Relaxed structures: Fm-3m NbN(100) on P-3m1 HfSe2(0001)

6 cells of NbN(100) on 5 of HfSe2(0001), with [01-1] along [1-100]; the film is strained by +4.4% and +0.5% in the plane and −0.6% along its normal. The learned potential PET-MAD placed the film on the substrate, for up to three pairs of terminations. DFT then relaxed up to 6 Å on each side of the interface, with the rest of the substrate held and the rest of the film rigid, and the same atoms of each slab alone.

The interface (20 Hf, 36 N, 36 Nb and 40 Se atoms), relaxed in r2SCAN+rVV10:
132
Lattice="0 6.5034 0 -9.3869 -3.2517 0 0 0 50.4" pbc="T T F"
Se -7.512 -2.169 7.508
Se -5.635 1.083 7.508
Se -1.88 1.083 7.508
Se -3.757 4.334 7.508
Se -0.003 4.334 7.508
Hf -7.514 -0.006 9.062
Hf -3.759 -0.006 9.062
Hf -5.636 3.245 9.062
Hf -1.881 3.245 9.062
Hf -0.004 6.497 9.062
Se -5.634 -1.082 10.613
Se -7.511 2.17 10.613
Se -3.756 2.17 10.613
Se -0.002 2.17 10.613
Se -1.879 5.422 10.613
Se -7.51 -2.168 13.719
Se -5.632 1.084 13.719
Se -1.877 1.084 13.719
Se -3.755 4.336 13.719
Se 0 4.336 13.719
Hf -7.51 0 15.274
Hf -3.755 0 15.274
Hf 0 0 15.274
Hf -5.632 3.252 15.274
Hf -1.877 3.252 15.274
Se -5.632 -1.084 16.829
Se -7.51 2.168 16.829
Se -3.755 2.168 16.829
Se 0 2.168 16.829
Se -1.877 5.419 16.829
Se -7.51 -2.168 19.91
Se -5.632 1.084 19.91
Se -1.877 1.084 19.91
Se -3.755 4.336 19.91
Se 0 4.336 19.91
Hf -7.51 0 21.465
Hf -3.755 0 21.465
Hf 0 0 21.465
Hf -5.632 3.252 21.465
Hf -1.877 3.252 21.465
Se -5.632 -1.084 23.02
Se -7.51 2.168 23.02
Se -3.755 2.168 23.02
Se 0 2.168 23.02
Se -1.877 5.419 23.02
Se -7.517 -2.186 26.097
Se -5.647 1.099 26.095
Se -1.88 1.058 26.08
Se -3.795 4.309 26.097
Se -0.02 4.332 26.078
Hf -7.529 0.005 27.604
Hf -3.782 -0.01 27.598
Hf -1.887 3.235 27.595
Hf -0.006 6.494 27.63
Hf -5.669 3.249 27.666
Se -9.369 -1.095 29.215
Se -5.67 -1.071 29.228
Se -3.726 2.15 29.217
Se -1.935 5.39 29.201
Se -7.556 2.135 29.272
N -1.192 0.598 31.832
N -4.236 0.476 31.851
N -1.14 3.675 31.932
N -4.266 3.929 31.918
Nb -9.1 -1.236 32.004
Nb -5.725 -0.941 32.011
N -7.363 0.494 32.03
Nb -9.023 2.178 32.04
Nb -3.032 2.17 31.97
N -7.427 3.848 32.021
Nb -2.394 5.423 31.965
Nb -5.753 2.178 32.052
Nb -0.986 0.563 34.038
N -5.852 -1.255 34.105
N -8.945 -0.919 34.099
Nb -4.427 0.513 34.052
N -8.901 2.006 34.094
N -2.663 2.048 34.081
N -5.891 2.326 34.097
Nb -7.617 3.811 34.149
Nb -4.14 3.777 34.083
Nb -1.272 3.818 34.097
N -2.745 5.541 34.081
Nb -7.183 0.523 34.15
N -1.143 0.708 36.243
Nb -5.619 2.175 36.245
Nb -8.763 -1.107 36.271
Nb -6.033 -1.074 36.27
N -4.268 0.374 36.255
N -7.417 0.707 36.307
Nb -9.177 2.163 36.25
Nb -2.913 2.152 36.287
N -7.38 3.617 36.305
N -1.143 3.622 36.29
N -4.265 3.962 36.285
Nb -2.495 5.44 36.288
N -8.959 -1.1 38.424
N -5.83 -1.1 38.424
Nb -7.394 0.526 38.424
Nb -4.266 0.526 38.424
Nb -1.137 0.526 38.424
N -8.959 2.152 38.424
N -5.83 2.152 38.424
N -2.701 2.152 38.424
Nb -7.394 3.778 38.424
Nb -4.266 3.778 38.424
Nb -1.137 3.778 38.424
N -2.701 5.404 38.424
N -7.39 0.537 40.575
N -4.261 0.537 40.575
N -1.132 0.537 40.575
N -7.39 3.789 40.575
N -4.261 3.789 40.575
N -1.132 3.789 40.575
Nb -8.955 -1.091 40.731
Nb -5.826 -1.09 40.731
Nb -8.955 2.161 40.731
Nb -5.826 2.161 40.731
Nb -2.697 2.161 40.731
Nb -2.697 5.413 40.731
Nb -7.388 0.533 42.649
Nb -4.259 0.533 42.649
Nb -1.13 0.533 42.649
Nb -7.388 3.785 42.649
Nb -4.259 3.785 42.649
Nb -1.13 3.785 42.649
N -8.949 -1.091 42.91
N -5.82 -1.091 42.91
N -8.949 2.161 42.91
N -5.82 2.161 42.91
N -2.691 2.161 42.91
N -2.691 5.413 42.91

The strained slab of Fm-3m NbN(100) alone (36 N and 36 Nb atoms), relaxed in r2SCAN+rVV10:
72
Lattice="0 6.5034 0 -9.3869 -3.2517 0 0 0 25.6" pbc="T T F"
N -7.493 0.432 7.25
N -4.365 0.521 7.191
N -1.292 3.848 7.157
N -4.397 3.878 7.178
N -1.25 0.578 7.282
N -7.5 3.656 7.299
Nb -6.062 -1.27 7.485
Nb -9.236 -1.013 7.496
Nb -2.8 -0.885 7.478
Nb -8.989 1.984 7.499
Nb -5.774 2.13 7.485
Nb -2.917 2.284 7.471
Nb -1.085 3.702 9.435
N -9.058 -1.318 9.528
N -5.906 -0.985 9.534
Nb -7.64 0.459 9.532
Nb -4.19 0.478 9.469
Nb -1.385 0.465 9.53
N -5.962 1.952 9.51
N -9.042 2.243 9.537
N -2.783 2.25 9.52
Nb -7.316 3.748 9.52
Nb -4.521 3.739 9.459
N -2.804 5.202 9.504
N -1.267 3.668 11.646
Nb -8.921 -1.031 11.681
Nb -6.137 -1.023 11.737
N -4.397 0.424 11.661
N -7.529 0.734 11.686
N -1.269 0.71 11.697
Nb -9.288 2.189 11.707
Nb -5.786 2.21 11.699
Nb -3.027 2.211 11.727
N -7.529 3.694 11.69
N -4.399 3.972 11.653
Nb -2.666 5.434 11.691
N -9.048 -1.169 13.843
N -5.919 -1.169 13.843
Nb -7.484 0.457 13.843
Nb -4.355 0.457 13.843
Nb -1.226 0.457 13.843
N -9.048 2.083 13.843
N -5.919 2.083 13.843
N -2.79 2.083 13.843
Nb -7.484 3.708 13.843
Nb -4.355 3.708 13.843
Nb -1.226 3.708 13.843
N -2.79 5.334 13.843
N -7.479 0.468 15.994
N -4.35 0.468 15.994
N -1.221 0.468 15.994
N -7.479 3.72 15.994
N -4.35 3.72 15.994
N -1.221 3.72 15.994
Nb -9.044 -1.16 16.15
Nb -5.915 -1.16 16.15
Nb -9.044 2.092 16.15
Nb -5.915 2.092 16.15
Nb -2.786 2.092 16.15
Nb -2.786 5.344 16.15
Nb -7.477 0.464 18.067
Nb -4.348 0.464 18.067
Nb -1.219 0.464 18.067
Nb -7.477 3.715 18.067
Nb -4.348 3.716 18.067
Nb -1.219 3.716 18.067
N -9.038 -1.16 18.329
N -5.909 -1.16 18.329
N -9.038 2.092 18.329
N -5.909 2.092 18.329
N -2.78 2.092 18.329
N -2.78 5.344 18.329
